Relaxed structures from a DFT study of SiH2I2 adsorbed on amorphous Si3N4 with 4.3 NH2 and 4.3 NH per nm²

They can include metastable forms and reference structures, such as a clean host or a free molecule. Learned potentials proposed many of the starting structures, and made any amorphous part.

A slab (H30I2N46Si32), relaxed in r2SCAN+rVV10 with the first 39 atoms held:
110
Lattice="10.7284 0 0 0.5929 10.8538 0 0 0 30" pbc="T T F"
H 2.188 4.547 5
H 5.754 2.33 5.18
H 10.494 4.261 5.169
H 3.997 7.335 5.398
H 6.981 8.052 5.417
H 3.483 2.948 5.589
H 6.258 10.457 5.727
H 5.228 4.859 5.786
Si 1.007 4.577 5.898
H 1.956 8.568 6.009
H 10.335 1.802 6.179
N 3.734 6.919 6.282
Si 5.192 1.868 6.478
N 3.711 2.662 6.536
N 8.811 6.255 6.483
H 2.967 10.382 6.474
N 5.474 0.144 6.553
H 8.732 0.884 6.606
H 11.187 8.916 6.608
N 0.959 6.191 6.706
Si 7.428 7.49 6.714
N 8.138 0.096 6.828
Si 4.791 5.75 6.882
Si 2.231 7.385 6.867
N 10.335 8.554 7.019
N 1.193 3.546 7.276
Si 10.277 6.88 7.401
N 3.258 10.443 7.433
Si 10.619 2.415 7.501
N 6.178 6.616 7.522
Si 6.697 0.455 7.707
N 6.376 2.136 7.84
Si 2.889 3.427 7.774
Si 9.291 9.658 7.783
Si 8.696 4.95 7.914
N 7.897 8.588 7.904
N 9.094 3.269 7.985
N 3.942 4.813 8.137
N 2.371 7.853 8.543
Si 2.255 0.79 8.621
N 0.533 1.137 8.564
Si 3.491 9.26 8.628
Si 7.494 3.033 8.843
N 9.801 5.947 8.783
N 7.272 4.745 8.885
N 3.077 2.252 8.988
N 4.983 8.631 9.011
Si 6.644 8.92 9.046
Si 6.433 6.206 9.221
N 7.102 10.535 9.343
N 9.644 10.507 9.325
Si 3.938 5.085 9.825
N 3.401 10.545 9.821
Si 10.506 0.3 9.906
Si 1.98 7.042 10.075
N 7.039 7.601 10.115
N 5.018 6.283 10.247
N 2.313 5.335 10.28
Si 10.023 5.735 10.448
N 7.779 2.481 10.464
Si 8.41 10.345 10.524
Si 3.65 2.447 10.613
N 4.646 3.78 10.591
Si 4.718 7.941 10.626
N 11.106 7.062 10.662
N 0.942 9.716 10.656
N 10.522 4.127 10.879
N 3.027 7.974 11.134
N 4.725 1.264 11.234
N 10.469 1.378 11.274
Si 9.409 2.784 11.312
Si 10.618 8.544 11.302
Si 4.363 10.712 11.281
Si 1.461 4.271 11.406
N 8.967 8.869 11.384
Si 6.436 1.78 11.55
H 5.1 3.974 11.485
N 8.711 6.026 11.507
N 2.222 2.701 11.56
Si 7.912 7.517 11.582
N 5.233 9.278 11.609
Si 2.17 9.358 11.795
N 7.332 0.372 11.886
Si 1.255 1.433 12.247
H 8.653 5.378 12.287
N 2.9 10.827 12.33
H 5.698 9.123 12.496
H 7.459 0.012 12.829
N 6.165 2.908 12.81
N 8.982 3.179 12.943
N 1.499 5.13 12.917
N 0.898 8.565 12.867
H 2.418 5.506 13.129
N 7.072 7.646 13.07
H 6.971 3.4 13.174
H 1.129 7.608 13.15
H 10.522 10.656 13.313
H 9.805 3.49 13.448
H 8.596 2.414 13.498
H 6.685 6.823 13.508
H 5.549 2.603 13.551
H 1.205 4.574 13.714
N 0.82 1.975 13.82
H 7.437 8.279 13.772
Si 10.654 9.482 14.187
H 10.746 1.549 14.271
H 9.688 8.394 14.41
H 1.59 1.952 14.479
I 7.949 0.221 15.476
I 1.577 9.617 15.989

A slab (H30I2N46Si32), relaxed in r2SCAN+rVV10 with the first 39 atoms held:
110
Lattice="10.7284 0 0 0.5929 10.8538 0 0 0 30" pbc="T T F"
H 2.188 4.547 5
H 5.754 2.33 5.18
H 10.494 4.261 5.169
H 3.997 7.335 5.398
H 6.981 8.052 5.417
H 3.483 2.948 5.589
H 6.258 10.457 5.727
H 5.228 4.859 5.786
Si 1.007 4.577 5.898
H 1.956 8.568 6.009
H 10.335 1.802 6.179
N 3.734 6.919 6.282
Si 5.192 1.868 6.478
N 3.711 2.662 6.536
N 8.811 6.255 6.483
H 2.967 10.382 6.474
N 5.474 0.144 6.553
H 8.732 0.884 6.606
H 11.187 8.916 6.608
N 0.959 6.191 6.706
Si 7.428 7.49 6.714
N 8.138 0.096 6.828
Si 4.791 5.75 6.882
Si 2.231 7.385 6.867
N 10.335 8.554 7.019
N 1.193 3.546 7.276
Si 10.277 6.88 7.401
N 3.258 10.443 7.433
Si 10.619 2.415 7.501
N 6.178 6.616 7.522
Si 6.697 0.455 7.707
N 6.376 2.136 7.84
Si 2.889 3.427 7.774
Si 9.291 9.658 7.783
Si 8.696 4.95 7.914
N 7.897 8.588 7.904
N 9.094 3.269 7.985
N 3.942 4.813 8.137
N 2.371 7.853 8.543
Si 2.252 0.79 8.621
N 0.531 1.135 8.565
Si 3.488 9.259 8.626
Si 7.494 3.031 8.844
N 9.804 5.949 8.784
N 7.272 4.744 8.886
N 3.079 2.25 8.986
N 4.981 8.63 8.996
Si 6.64 8.923 9.038
Si 6.43 6.203 9.217
N 7.102 10.534 9.347
N 9.642 10.502 9.328
Si 3.936 5.087 9.824
N 3.398 10.543 9.822
Si 10.502 0.298 9.91
Si 1.977 7.048 10.079
N 7.027 7.603 10.106
N 5.016 6.284 10.246
N 2.312 5.339 10.278
N 7.781 2.474 10.464
Si 10.033 5.74 10.45
Si 8.411 10.331 10.529
Si 3.654 2.447 10.61
N 4.646 3.783 10.589
Si 4.721 7.946 10.614
N 11.11 7.069 10.684
N 0.933 9.717 10.669
N 10.531 4.129 10.871
N 3.032 7.98 11.128
N 4.733 1.266 11.232
N 10.468 1.381 11.274
Si 9.417 2.791 11.309
Si 10.621 8.545 11.349
Si 4.369 10.714 11.279
Si 1.466 4.271 11.405
N 8.96 8.852 11.393
H 5.106 3.977 11.478
N 8.715 6.022 11.497
Si 6.444 1.779 11.552
N 2.225 2.698 11.554
Si 7.901 7.502 11.564
N 5.232 9.28 11.6
Si 2.18 9.367 11.785
N 7.342 0.369 11.896
Si 1.256 1.436 12.245
H 8.622 5.364 12.264
N 2.91 10.833 12.331
H 5.778 9.124 12.443
N 6.173 2.901 12.816
H 8.04 10.822 12.819
N 8.987 3.212 12.931
N 1.513 5.125 12.913
N 0.928 8.596 12.894
N 6.979 7.619 13.013
H 2.426 5.514 13.121
H 6.974 3.392 13.192
H 6.384 6.831 13.24
H 1.169 7.65 13.199
H 10.293 10.525 13.209
H 9.786 3.598 13.421
H 8.646 2.452 13.523
H 5.518 2.628 13.534
H 1.212 4.589 13.72
N 0.817 1.955 13.816
H 7.518 7.86 13.838
H 10.69 1.629 14.259
Si 10.843 9.654 14.259
H 1.564 1.917 14.498
H 1.302 10.066 15.021
I 9.817 7.656 15.351
I 8.599 0.593 15.742

A slab (H30I2N46Si32), relaxed in r2SCAN+rVV10 with the first 39 atoms held:
110
Lattice="10.7284 0 0 0.5929 10.8538 0 0 0 30" pbc="T T F"
H 2.188 4.547 5
H 5.754 2.33 5.18
H 10.494 4.261 5.169
H 3.997 7.335 5.398
H 6.981 8.052 5.417
H 3.483 2.948 5.589
H 6.258 10.457 5.727
H 5.228 4.859 5.786
Si 1.007 4.577 5.898
H 1.956 8.568 6.009
H 10.335 1.802 6.179
N 3.734 6.919 6.282
Si 5.192 1.868 6.478
N 3.711 2.662 6.536
N 8.811 6.255 6.483
H 2.967 10.382 6.474
N 5.474 0.144 6.553
H 8.732 0.884 6.606
H 11.187 8.916 6.608
N 0.959 6.191 6.706
Si 7.428 7.49 6.714
N 8.138 0.096 6.828
Si 4.791 5.75 6.882
Si 2.231 7.385 6.867
N 10.335 8.554 7.019
N 1.193 3.546 7.276
Si 10.277 6.88 7.401
N 3.258 10.443 7.433
Si 10.619 2.415 7.501
N 6.178 6.616 7.522
Si 6.697 0.455 7.707
N 6.376 2.136 7.84
Si 2.889 3.427 7.774
Si 9.291 9.658 7.783
Si 8.696 4.95 7.914
N 7.897 8.588 7.904
N 9.094 3.269 7.985
N 3.942 4.813 8.137
N 2.371 7.853 8.543
Si 2.261 0.793 8.616
N 0.541 1.141 8.562
Si 3.488 9.262 8.631
Si 7.494 3.031 8.84
N 9.805 5.96 8.79
N 7.275 4.743 8.892
N 3.076 2.261 8.995
N 4.98 8.626 9.001
Si 6.639 8.918 9.043
Si 6.429 6.206 9.22
N 7.104 10.532 9.34
N 9.646 10.529 9.31
Si 3.933 5.098 9.82
N 3.426 10.56 9.807
Si 10.527 0.265 9.897
Si 1.961 7.085 10.103
N 7.037 7.594 10.106
N 5.013 6.288 10.246
N 2.307 5.352 10.285
N 7.783 2.462 10.46
Si 10.017 5.755 10.456
Si 8.426 10.336 10.506
Si 3.672 2.443 10.609
N 4.645 3.791 10.589
Si 4.704 7.948 10.623
N 0.968 9.674 10.6
N 10.518 4.118 10.847
N 11.112 7.046 10.779
N 3.031 7.999 11.143
N 4.742 1.261 11.229
N 10.488 1.359 11.268
Si 9.411 2.758 11.292
Si 1.453 4.229 11.309
Si 4.374 10.705 11.267
Si 10.635 8.584 11.429
N 8.964 8.863 11.354
Si 6.449 1.768 11.547
H 5.108 4.007 11.468
N 8.71 6.023 11.518
N 2.234 2.711 11.568
Si 7.913 7.52 11.566
N 5.253 9.279 11.594
Si 2.139 9.376 11.847
N 7.383 0.382 11.891
Si 1.271 1.411 12.228
H 8.584 5.334 12.254
N 2.934 10.847 12.312
H 5.766 9.105 12.456
H 7.885 10.685 12.731
N 6.166 2.841 12.835
N 8.98 3.198 12.908
H 1.097 5.947 12.872
H 3.834 5.85 12.895
N 0.851 8.832 12.873
N 1.487 5.007 12.965
N 7.067 7.704 13.052
H 6.79 3.551 13.185
H 8.374 2.545 13.391
H 5.362 2.724 13.431
H 6.518 6.932 13.425
H 9.815 3.281 13.48
H 0.851 4.493 13.577
H 0.936 8.238 13.687
N 0.797 1.924 13.811
H 7.634 8.059 13.812
Si 3.19 5.153 14.022
H 10.796 1.356 14.227
H 3.204 3.688 14.187
H 1.571 1.956 14.466
I 5.548 5.267 15.39
I 1.968 6.468 15.752

A slab (H30I2N46Si32), relaxed in r2SCAN+rVV10 with the first 39 atoms held:
110
Lattice="10.7284 0 0 0.5929 10.8538 0 0 0 30" pbc="T T F"
H 2.188 4.547 5
H 5.754 2.33 5.18
H 10.494 4.261 5.169
H 3.997 7.335 5.398
H 6.981 8.052 5.417
H 3.483 2.948 5.589
H 6.258 10.457 5.727
H 5.228 4.859 5.786
Si 1.007 4.577 5.898
H 1.956 8.568 6.009
H 10.335 1.802 6.179
N 3.734 6.919 6.282
Si 5.192 1.868 6.478
N 3.711 2.662 6.536
N 8.811 6.255 6.483
H 2.967 10.382 6.474
N 5.474 0.144 6.553
H 8.732 0.884 6.606
H 11.187 8.916 6.608
N 0.959 6.191 6.706
Si 7.428 7.49 6.714
N 8.138 0.096 6.828
Si 4.791 5.75 6.882
Si 2.231 7.385 6.867
N 10.335 8.554 7.019
N 1.193 3.546 7.276
Si 10.277 6.88 7.401
N 3.258 10.443 7.433
Si 10.619 2.415 7.501
N 6.178 6.616 7.522
Si 6.697 0.455 7.707
N 6.376 2.136 7.84
Si 2.889 3.427 7.774
Si 9.291 9.658 7.783
Si 8.696 4.95 7.914
N 7.897 8.588 7.904
N 9.094 3.269 7.985
N 3.942 4.813 8.137
N 2.371 7.853 8.543
Si 2.277 0.801 8.611
N 0.556 1.153 8.561
Si 3.478 9.259 8.634
Si 7.487 3.042 8.825
N 9.8 5.951 8.785
N 7.272 4.745 8.891
N 3.103 2.267 8.993
N 4.978 8.639 9.002
Si 6.633 8.92 9.041
Si 6.415 6.207 9.221
N 7.11 10.537 9.339
N 9.655 10.562 9.295
Si 3.913 5.088 9.826
N 3.421 10.567 9.804
Si 10.546 0.271 9.889
Si 1.969 7.061 10.109
N 7.019 7.598 10.107
N 4.992 6.291 10.218
N 2.288 5.327 10.287
N 7.757 2.484 10.475
Si 10.011 5.778 10.452
Si 8.446 10.341 10.486
Si 3.638 2.47 10.626
Si 4.699 7.945 10.625
N 0.969 9.691 10.604
N 4.651 3.809 10.678
N 11.105 7.068 10.722
N 10.451 4.131 10.895
N 3.031 8.005 11.132
N 4.719 1.268 11.213
Si 9.426 2.752 11.242
N 10.485 1.365 11.26
N 8.971 8.889 11.321
Si 4.351 10.698 11.264
Si 1.416 4.275 11.433
Si 10.639 8.58 11.407
Si 6.412 1.726 11.474
N 8.706 6.074 11.509
N 2.208 2.716 11.557
H 4.779 4.206 11.617
Si 7.901 7.564 11.559
N 5.255 9.289 11.591
N 7.375 0.381 11.892
Si 2.131 9.357 11.851
Si 1.291 1.42 12.247
N 2.922 10.837 12.318
H 8.892 5.696 12.435
H 5.742 9.118 12.47
H 7.723 10.578 12.626
N 0.844 8.799 12.866
N 8.964 2.725 13.034
H 7.239 4.813 12.992
N 1.306 4.88 12.999
H 8.656 1.741 13.087
N 6.276 2.59 13.051
H 5.473 3.243 13.143
N 7.075 7.778 13.052
H 6.358 7.092 13.306
H 0.483 5.331 13.372
H 9.892 2.69 13.536
H 2.145 5.125 13.518
H 0.945 8.092 13.582
H 6.037 1.859 13.724
N 0.791 1.895 13.833
H 7.711 7.823 13.843
Si 7.66 3.724 13.857
H 1.319 2.675 14.212
I 4.572 5.317 14.226
H 0.723 1.153 14.519
H 7.347 3.182 15.185
I 9.304 5.465 15.156

A slab (H28N46Si31), relaxed in r2SCAN+rVV10 with the first 39 atoms held:
105
Lattice="10.7284 0 0 0.5929 10.8538 0 0 0 26" pbc="T T F"
H 2.188 4.547 5
H 5.754 2.33 5.18
H 10.494 4.261 5.169
H 3.997 7.335 5.398
H 6.981 8.052 5.417
H 3.483 2.948 5.589
H 6.258 10.457 5.727
H 5.228 4.859 5.786
Si 1.007 4.577 5.898
H 1.956 8.568 6.009
H 10.335 1.802 6.179
N 3.734 6.919 6.282
Si 5.192 1.868 6.478
N 3.711 2.662 6.536
N 8.811 6.255 6.483
H 2.967 10.382 6.474
N 5.474 0.144 6.553
H 8.732 0.884 6.606
H 11.187 8.916 6.608
N 0.959 6.191 6.706
Si 7.428 7.49 6.714
N 8.138 0.096 6.828
Si 4.791 5.75 6.882
Si 2.231 7.385 6.867
N 10.335 8.554 7.019
N 1.193 3.546 7.276
Si 10.277 6.88 7.401
N 3.258 10.443 7.433
Si 10.619 2.415 7.501
N 6.178 6.616 7.522
Si 6.697 0.455 7.707
N 6.376 2.136 7.84
Si 2.889 3.427 7.774
Si 9.291 9.658 7.783
Si 8.696 4.95 7.914
N 7.897 8.588 7.904
N 9.094 3.269 7.985
N 3.942 4.813 8.137
N 2.371 7.853 8.543
Si 2.26 0.794 8.617
N 0.538 1.137 8.561
Si 3.486 9.261 8.628
Si 7.497 3.029 8.837
N 9.802 5.958 8.785
N 7.272 4.739 8.889
N 3.074 2.261 8.999
N 4.979 8.625 9
Si 6.639 8.917 9.04
Si 6.425 6.198 9.216
N 7.101 10.531 9.344
N 9.644 10.52 9.316
Si 3.918 5.097 9.823
N 3.427 10.558 9.807
Si 10.524 0.269 9.898
Si 1.96 7.071 10.097
N 7.038 7.588 10.096
N 5.014 6.282 10.249
N 2.294 5.35 10.273
Si 10.04 5.743 10.448
N 7.789 2.459 10.457
Si 8.424 10.34 10.511
Si 3.647 2.447 10.625
N 4.626 3.792 10.599
Si 4.701 7.943 10.615
N 0.965 9.686 10.614
N 11.104 7.062 10.742
N 10.533 4.112 10.825
N 3.033 7.987 11.149
N 4.739 1.269 11.243
N 10.477 1.356 11.27
Si 9.438 2.777 11.275
Si 4.377 10.704 11.263
Si 1.461 4.266 11.398
Si 10.636 8.575 11.419
N 8.957 8.866 11.376
Si 6.45 1.777 11.538
H 5.094 4.013 11.472
N 8.72 6.017 11.502
Si 7.922 7.507 11.539
N 2.218 2.694 11.587
N 5.264 9.275 11.586
Si 2.141 9.364 11.844
N 7.385 0.393 11.9
Si 1.266 1.392 12.23
H 8.618 5.344 12.253
N 2.945 10.827 12.318
H 5.758 9.113 12.457
H 7.84 10.668 12.716
N 6.199 2.882 12.821
N 9.021 3.208 12.91
N 0.857 8.798 12.876
N 1.488 5.015 12.953
H 1.91 5.928 13.027
N 7.041 7.629 13.036
H 6.953 3.447 13.183
H 6.424 6.857 13.258
H 8.636 2.438 13.446
H 5.419 2.758 13.445
H 9.853 3.524 13.4
H 0.953 8.087 13.586
H 1.704 4.434 13.748
N 0.784 1.799 13.841
H 7.638 7.798 13.837
H 10.695 1.29 14.155
H 1.522 1.629 14.513
